Relaxed point defects in BiTaO4 (Pnna)

Each is one defect in a periodic cell, named by the atoms that it adds and removes. Nearby atoms may have rearranged, and its site needn't be the most stable one. Unless it was free, the lattice is the bulk crystal's, which may come from another functional.

Ti in place of one Bi atom (Bi15O64Ta16Ti, charge +1), loosely relaxed in r2SCAN:
96
Lattice="11.3192 0 0 5.6596 0 -9.9692 0 11.8009 0" pbc="T T T"
O 10.471 3.537 -9.96
O 12.186 8.218 -9.854
O 6.526 8.277 -9.854
O 8.889 1.111 -9.618
O 14.611 1.166 -9.59
O 10.842 10.651 -9.466
O 5.428 10.85 -9.271
Ti 7.139 0.302 -9.22
Bi 12.737 0.081 -8.823
Ta 9.197 2.904 -8.754
Ta 14.875 2.953 -8.765
Ta 10.554 8.839 -8.671
Ta 4.98 8.891 -8.657
Bi 7.064 5.907 -8.573
Bi 12.703 5.92 -8.578
O 14.582 4.731 -7.926
O 10.78 7.002 -7.925
O 5.164 7.05 -7.928
O 7.417 1.839 -7.771
O 8.84 4.606 -7.828
O 13.226 2.279 -7.637
O 4.715 2.244 -7.435
O 10.376 2.223 -7.437
O 9.291 9.417 -7.376
O 12.101 9.452 -7.421
O 14.958 9.479 -7.428
O 6.437 9.407 -7.325
O 6.07 4.635 -7.164
O 11.717 4.692 -7.116
O 13.643 7.015 -6.966
O 7.962 6.975 -6.935
Bi 4.237 5.844 -6.391
Ta 6.382 2.841 -6.326
Ta 12.062 2.936 -6.263
Bi 9.864 5.818 -6.346
Ta 13.407 8.852 -6.2
Ta 7.756 8.816 -6.139
Bi 4.276 11.776 -6.106
Bi 9.879 11.79 -6.11
O 11.799 1.131 -5.48
O 6.14 1.112 -5.415
O 13.702 10.638 -5.396
O 8.044 10.601 -5.334
O 7.762 3.455 -5.201
O 4.917 3.528 -5.062
O 13.386 3.58 -5.09
O 10.527 3.578 -5.033
O 9.346 8.14 -4.953
O 3.672 8.193 -4.954
O 6.538 8.178 -4.766
O 12.204 8.224 -4.833
O 3.319 1.161 -4.564
O 10.878 10.64 -4.57
O 8.999 1.116 -4.504
O 5.208 10.634 -4.517
Bi 12.742 0.031 -3.895
Ta 3.591 2.97 -3.785
Ta 9.236 2.951 -3.77
Bi 7.093 11.797 -3.834
Bi 12.719 6.071 -3.652
Ta 4.901 8.877 -3.692
Ta 10.551 8.904 -3.709
Bi 6.997 5.983 -3.572
O 3.319 4.812 -3.042
O 8.948 4.786 -3.019
O 10.865 7.124 -2.86
O 5.181 7.113 -2.799
O 1.974 2.389 -2.604
O 7.61 2.389 -2.615
O 4.802 2.34 -2.462
O 10.484 2.339 -2.462
O 9.275 9.577 -2.465
O 3.637 9.581 -2.405
O 6.444 9.582 -2.399
O 12.099 9.588 -2.419
O 11.795 4.839 -2.084
O 2.331 7.14 -2.061
O 6.078 4.789 -1.993
O 8.007 7.103 -2.05
Bi 4.163 5.883 -1.377
Bi 9.852 5.929 -1.41
Ta 6.394 2.968 -1.278
Ta 12.054 3.088 -1.345
Ta 2.077 8.924 -1.2
Ta 7.731 8.883 -1.19
Bi 4.304 11.724 -1.122
Bi 9.953 11.671 -1.007
O 0.586 1.212 -0.46
O 6.146 1.151 -0.465
O 8.08 10.658 -0.357
O 2.307 10.731 -0.303
O 9.415 8.328 -0.056
O 2.001 3.62 -0.01
O 7.669 3.616 -0.024
O 10.51 3.58 -0.045
O 3.659 8.252 -0.026

Ti in place of one Bi atom (Bi15O64Ta16Ti, charge -1), loosely relaxed in r2SCAN:
96
Lattice="11.3192 0 0 5.6596 0 -9.9692 0 11.8009 0" pbc="T T T"
O 14.995 8.287 -9.959
O 7.627 3.433 -9.879
O 13.312 3.615 -9.856
O 10.903 10.612 -9.704
O 16.525 10.703 -9.581
O 14.636 1.156 -9.481
Ti 7.068 11.507 -9.225
O 8.466 0.905 -8.888
Bi 12.697 11.733 -8.864
Ta 4.967 8.909 -8.751
Ta 10.596 8.887 -8.844
Ta 9.119 2.806 -8.653
Ta 14.91 2.95 -8.649
Bi 7.066 5.849 -8.553
Bi 12.762 5.911 -8.608
O 8.985 4.733 -7.996
O 10.891 7.071 -7.992
O 14.696 4.793 -7.921
O 5.29 7.181 -7.841
O 6.692 9.881 -7.785
O 12.211 9.528 -7.63
O 9.407 9.491 -7.507
O 10.502 2.283 -7.436
O 13.358 2.347 -7.443
O 4.874 2.375 -7.363
O 15.078 9.548 -7.421
O 7.73 2.6 -7.187
O 8.079 7.135 -7.197
O 13.72 7.115 -7.122
O 11.807 4.764 -7.039
O 6.16 4.846 -6.881
Bi 9.895 5.955 -6.471
Bi 4.273 5.969 -6.333
Ta 13.4 8.879 -6.292
Ta 7.754 8.976 -6.336
Ta 12.032 2.954 -6.209
Bi 4.296 0.035 -6.085
Bi 9.809 0.018 -6.124
Ta 6.348 2.98 -6.038
O 8.018 10.648 -5.497
O 13.677 10.671 -5.472
O 11.789 1.172 -5.409
O 6.073 1.22 -5.213
O 6.393 8.248 -5.204
O 9.249 8.244 -5.075
O 12.095 8.223 -5.081
O 10.475 3.631 -4.96
O 4.736 3.729 -4.966
O 3.596 8.195 -5.03
O 13.275 3.612 -4.904
O 7.548 3.684 -4.668
O 8.983 1.256 -4.607
O 5.203 10.596 -4.607
O 10.814 10.646 -4.571
O 3.307 1.135 -4.504
Bi 12.712 11.778 -3.894
Ta 4.923 8.795 -3.818
Ta 10.557 8.836 -3.821
Ta 3.54 2.939 -3.701
Ta 9.214 2.909 -3.713
Bi 7.167 5.819 -3.566
Bi 12.723 5.782 -3.642
Bi 6.89 11.744 -3.536
O 5.182 7.012 -2.993
O 10.844 7.009 -3.017
O 3.256 4.711 -2.855
O 8.984 4.712 -2.795
O 6.574 9.365 -2.652
O 12.189 9.444 -2.629
O 1.962 2.292 -2.534
O 4.85 2.342 -2.471
O 9.378 9.439 -2.457
O 3.701 9.501 -2.506
O 7.651 2.224 -2.405
O 10.464 2.231 -2.398
O 2.362 7.008 -2.118
O 11.817 4.692 -2.039
O 6.147 4.754 -2
O 8.092 7.011 -1.988
Bi 4.543 0.042 -1.528
Bi 4.252 5.904 -1.382
Bi 9.994 5.913 -1.362
Ta 2.09 8.776 -1.345
Ta 7.788 8.826 -1.287
Ta 0.715 2.858 -1.211
Bi 9.862 0.059 -1.135
Ta 6.395 2.969 -1.144
O 2.259 10.558 -0.453
O 7.975 10.679 -0.529
O 0.538 1.045 -0.397
O 6.096 1.203 -0.332
O 3.673 8.186 -0.121
O 4.728 3.457 -0.028
O 10.492 3.548 -0.012
O 0.82 8.178 -0.046
O 6.52 8.159 -0.032

Ti in place of one Bi atom (Bi15O64Ta16Ti, charge -3), loosely relaxed in r2SCAN:
96
Lattice="11.3192 0 0 5.6596 0 -9.9692 0 11.8009 0" pbc="T T T"
O 13.349 3.631 -9.961
O 12.183 8.183 -9.95
O 6.497 8.165 -9.922
O 10.87 10.63 -9.665
O 14.628 1.15 -9.494
O 8.758 1.155 -9.383
O 5.349 10.747 -9.386
Ti 7.253 0.012 -9.238
Ta 9.192 2.967 -8.772
Ta 10.573 8.896 -8.788
Bi 12.632 11.782 -8.838
Ta 14.887 2.946 -8.683
Ta 4.991 8.898 -8.674
Bi 7.034 5.881 -8.564
Bi 12.733 5.929 -8.596
O 8.972 4.798 -8.01
O 14.644 4.766 -7.921
O 5.167 7.074 -7.89
O 10.874 7.093 -7.938
O 13.295 2.358 -7.568
O 12.168 9.507 -7.566
O 10.475 2.391 -7.491
O 6.505 9.431 -7.458
O 9.308 9.442 -7.497
O 4.828 2.36 -7.383
O 7.676 2.526 -7.394
O 15.006 9.521 -7.424
O 8.031 7.027 -7.079
O 13.693 7.095 -7.078
O 6.115 4.791 -6.954
O 11.815 4.802 -7.043
Bi 9.108 0.049 -6.713
Bi 9.908 5.924 -6.409
Bi 4.237 5.895 -6.338
Ta 13.396 8.881 -6.263
Ta 12.023 2.929 -6.222
Ta 7.736 8.805 -6.164
Bi 4.338 0.009 -6.069
Ta 6.387 2.947 -6.119
O 11.932 1.239 -5.427
O 8.03 10.493 -5.358
O 13.7 10.655 -5.44
O 6.124 1.195 -5.263
O 13.362 3.638 -5.004
O 4.805 3.683 -4.975
O 10.525 3.662 -4.994
O 6.445 8.068 -4.957
O 9.328 8.077 -5.027
O 3.626 8.183 -5.002
O 12.158 8.191 -4.986
O 8.946 1.325 -4.833
O 7.606 3.71 -4.827
O 5.25 10.548 -4.605
O 3.373 1.125 -4.485
O 10.877 10.604 -4.524
Bi 12.631 11.768 -3.93
Ta 9.227 2.849 -3.821
Ta 3.522 2.959 -3.753
Ta 10.57 8.915 -3.8
Ta 4.914 8.778 -3.749
Bi 7.151 5.837 -3.609
Bi 12.707 5.926 -3.633
Bi 6.931 11.724 -3.507
O 3.272 4.746 -2.905
O 8.973 4.718 -2.898
O 5.173 7.033 -2.899
O 10.88 7.043 -2.944
O 1.945 2.338 -2.57
O 6.55 9.428 -2.572
O 7.648 2.246 -2.512
O 10.465 2.204 -2.467
O 12.161 9.429 -2.499
O 3.688 9.512 -2.458
O 9.336 9.471 -2.456
O 4.805 2.357 -2.444
O 6.134 4.748 -2.062
O 11.769 4.721 -2.103
O 2.354 7.031 -2.057
O 8.049 7.031 -2.014
Bi 4.526 0.05 -1.585
Bi 4.227 5.871 -1.36
Bi 9.937 5.889 -1.404
Ta 12.019 2.939 -1.268
Ta 6.425 2.98 -1.234
Ta 2.098 8.824 -1.236
Ta 7.796 8.831 -1.24
Bi 9.942 11.771 -1.017
O 7.988 10.695 -0.475
O 6.077 1.243 -0.355
O 0.524 1.191 -0.34
O 2.309 10.527 -0.287
O 4.816 3.633 -0.068
O 3.696 8.142 -0.081
O 1.987 3.618 -0.022
O 10.473 3.585 -0.044
O 9.363 8.328 -0.016

Ti in place of one Bi atom (Bi15O64Ta16Ti, charge -2, atomic moments summing to 0.9 μB), loosely relaxed in r2SCAN:
96
Lattice="11.3192 0 0 5.6596 0 -9.9692 0 11.8009 0" pbc="T T T"
O 14.979 8.288 -9.956
O 7.624 3.54 -9.883
O 13.307 3.61 -9.871
O 10.897 10.598 -9.716
O 14.617 1.168 -9.495
O 16.51 10.71 -9.541
Ti 7.055 11.542 -9.188
O 8.624 1.018 -9.087
Bi 12.674 11.733 -8.888
Ta 10.583 8.873 -8.846
Ta 9.142 2.796 -8.692
Ta 14.905 2.955 -8.66
Ta 4.97 8.891 -8.736
Bi 7.091 5.823 -8.561
Bi 12.754 5.91 -8.612
O 8.98 4.76 -7.974
O 10.899 7.075 -7.976
O 14.685 4.788 -7.919
O 5.264 7.158 -7.847
O 6.64 9.75 -7.729
O 12.207 9.53 -7.632
O 9.4 9.474 -7.505
O 10.519 2.328 -7.437
O 4.872 2.358 -7.386
O 13.361 2.356 -7.449
O 15.066 9.544 -7.411
O 7.719 2.545 -7.241
O 8.078 7.113 -7.169
O 13.72 7.111 -7.124
O 11.824 4.779 -7.029
O 6.156 4.817 -6.905
Bi 9.903 5.948 -6.447
Bi 4.28 5.954 -6.342
Ta 7.736 8.935 -6.323
Ta 13.4 8.873 -6.298
Ta 12.026 2.953 -6.214
Bi 4.301 0.016 -6.074
Bi 9.783 0.001 -6.139
Ta 6.362 2.955 -6.06
O 8.034 10.625 -5.515
O 13.675 10.661 -5.461
O 11.802 1.171 -5.424
O 6.075 1.209 -5.22
O 6.399 8.202 -5.165
O 9.259 8.225 -5.054
O 12.095 8.219 -5.087
O 10.479 3.64 -4.962
O 4.743 3.698 -4.985
O 3.591 8.185 -5.021
O 13.278 3.606 -4.9
O 7.558 3.676 -4.707
O 9.008 1.263 -4.629
O 5.215 10.58 -4.609
O 10.81 10.643 -4.589
O 3.308 1.121 -4.495
Bi 12.696 11.776 -3.903
Ta 4.922 8.779 -3.814
Ta 10.566 8.834 -3.813
Ta 3.533 2.941 -3.715
Ta 9.22 2.905 -3.721
Bi 7.166 5.822 -3.576
Bi 12.733 5.813 -3.639
Bi 6.891 11.742 -3.505
O 5.189 7.008 -2.984
O 10.85 7.016 -3.006
O 3.266 4.714 -2.872
O 8.976 4.715 -2.808
O 6.575 9.374 -2.646
O 12.2 9.452 -2.643
O 1.972 2.302 -2.513
O 4.837 2.332 -2.476
O 3.722 9.499 -2.495
O 7.643 2.215 -2.427
O 10.468 2.254 -2.407
O 9.386 9.437 -2.449
O 11.805 4.712 -2.054
O 2.379 7.01 -2.108
O 6.151 4.744 -2.029
O 8.084 7.017 -2
Bi 4.474 0.03 -1.526
Bi 4.245 5.904 -1.376
Bi 9.996 5.902 -1.361
Ta 2.085 8.814 -1.308
Ta 7.794 8.823 -1.282
Ta 0.722 2.879 -1.198
Ta 6.387 2.974 -1.16
Bi 9.886 0.069 -1.117
O 7.97 10.689 -0.541
O 0.488 1.125 -0.371
O 6.063 1.201 -0.352
O 2.309 10.484 -0.397
O 4.747 3.501 -0.056
O 3.679 8.131 -0.11
O 0.783 8.161 -0.065
O 10.476 3.589 -0.02
O 6.519 8.159 -0.029

Ti in place of one Bi atom (Bi15O64Ta16Ti, atomic moments summing to 0.9 μB), loosely relaxed in r2SCAN:
96
Lattice="11.3192 0 0 5.6596 0 -9.9692 0 11.8009 0" pbc="T T T"
O 10.485 3.532 -9.955
O 6.521 8.212 -9.872
O 12.184 8.209 -9.865
O 8.945 1.106 -9.552
O 14.614 1.162 -9.562
O 10.854 10.635 -9.487
O 5.333 10.747 -9.375
Ti 7.165 0.27 -9.204
Bi 12.745 0.064 -8.84
Ta 9.202 2.912 -8.727
Ta 14.883 2.958 -8.748
Ta 10.554 8.835 -8.689
Ta 4.956 8.9 -8.704
Bi 7.053 5.928 -8.583
Bi 12.704 5.916 -8.581
O 14.575 4.731 -7.907
O 5.161 7.035 -7.942
O 10.791 7.007 -7.923
O 8.867 4.637 -7.835
O 7.493 2.012 -7.696
O 13.238 2.28 -7.608
O 10.401 2.248 -7.406
O 4.729 2.268 -7.41
O 6.428 9.397 -7.362
O 9.284 9.426 -7.406
O 12.094 9.451 -7.43
O 14.945 9.458 -7.448
O 6.078 4.667 -7.138
O 11.732 4.706 -7.094
O 7.968 6.992 -6.953
O 13.639 7.022 -6.98
Bi 4.239 5.87 -6.387
Ta 6.414 2.888 -6.316
Ta 12.061 2.944 -6.253
Bi 9.864 5.838 -6.347
Ta 7.744 8.83 -6.168
Ta 13.407 8.857 -6.209
Bi 4.308 0.006 -6.128
Bi 9.888 0.001 -6.107
O 11.798 1.14 -5.453
O 6.138 1.145 -5.403
O 8.038 10.615 -5.355
O 13.705 10.649 -5.425
O 7.749 3.522 -5.145
O 13.373 3.581 -5.054
O 4.903 3.566 -5.029
O 10.526 3.594 -5.013
O 3.68 8.197 -4.982
O 9.35 8.155 -4.984
O 6.538 8.181 -4.796
O 12.205 8.222 -4.843
O 3.324 1.167 -4.579
O 10.874 10.645 -4.564
O 8.984 1.137 -4.524
O 5.214 10.641 -4.536
Bi 12.764 0.023 -3.896
Bi 7.091 0.006 -3.836
Ta 3.597 2.972 -3.78
Ta 9.231 2.964 -3.754
Ta 4.903 8.877 -3.709
Ta 10.557 8.892 -3.721
Bi 7.002 5.962 -3.578
Bi 12.711 6.021 -3.626
O 3.302 4.793 -3.007
O 8.942 4.783 -2.992
O 10.853 7.106 -2.874
O 5.174 7.102 -2.828
O 1.97 2.358 -2.586
O 7.609 2.377 -2.603
O 4.8 2.326 -2.454
O 10.47 2.344 -2.456
O 9.271 9.545 -2.477
O 3.63 9.555 -2.435
O 6.442 9.566 -2.422
O 12.092 9.562 -2.425
O 11.78 4.809 -2.064
O 2.338 7.114 -2.063
O 7.995 7.09 -2.054
O 6.082 4.779 -2.003
Bi 4.162 5.903 -1.37
Bi 9.863 5.92 -1.392
Ta 0.742 3.031 -1.306
Ta 6.387 2.966 -1.264
Ta 2.071 8.92 -1.199
Ta 7.732 8.878 -1.207
Bi 4.277 11.738 -1.104
Bi 9.958 11.722 -1.038
O 6.154 1.14 -0.468
O 0.489 1.231 -0.424
O 8.071 10.649 -0.373
O 2.341 10.67 -0.324
O 9.385 8.272 -0.069
O 2.019 3.615 -0.01
O 7.669 3.607 -0.012
O 10.499 3.614 -0.024
O 3.673 8.212 -0.043
